Relaxed crystal structures

K2MnAs2 (Ibam), relaxed in r2SCAN:
{"group": "Ibam", "cell": {"a": 7.092, "b": 13.315, "c": 6.384}, "sites": [["K", "8j", 0.1591, 0.3526, 0], ["Mn", "4a", 0, 0, 0.25], ["As", "8j", 0.1748, 0.0987, 0]]}

K2MnP2 (Ibam), relaxed in r2SCAN:
{"group": "Ibam", "cell": {"a": 6.934, "b": 12.932, "c": 6.163}, "sites": [["K", "8j", 0.1544, 0.3512, 0], ["Mn", "4a", 0, 0, 0.25], ["P", "8j", 0.169, 0.0953, 0]]}

Na2MnAs2 (Ibam), relaxed in r2SCAN:
{"group": "Ibam", "cell": {"a": 6.465, "b": 12.021, "c": 6.152}, "sites": [["Na", "8j", 0.1651, 0.3554, 0], ["Mn", "4a", 0, 0, 0.25], ["As", "8j", 0.2007, 0.1077, 0]]}

Cs2MnAs2 (Ibam), relaxed in r2SCAN:
{"group": "Ibam", "cell": {"a": 7.681, "b": 14.523, "c": 6.577}, "sites": [["Cs", "8j", 0.156, 0.3489, 0], ["Mn", "4a", 0, 0, 0.25], ["As", "8j", 0.1597, 0.089, 0]]}

Rb2MnAs2 (Ibam), relaxed in r2SCAN:
{"group": "Ibam", "cell": {"a": 7.372, "b": 13.83, "c": 6.49}, "sites": [["Rb", "8j", 0.1556, 0.3513, 0], ["Mn", "4a", 0, 0, 0.25], ["As", "8j", 0.1667, 0.0943, 0]]}
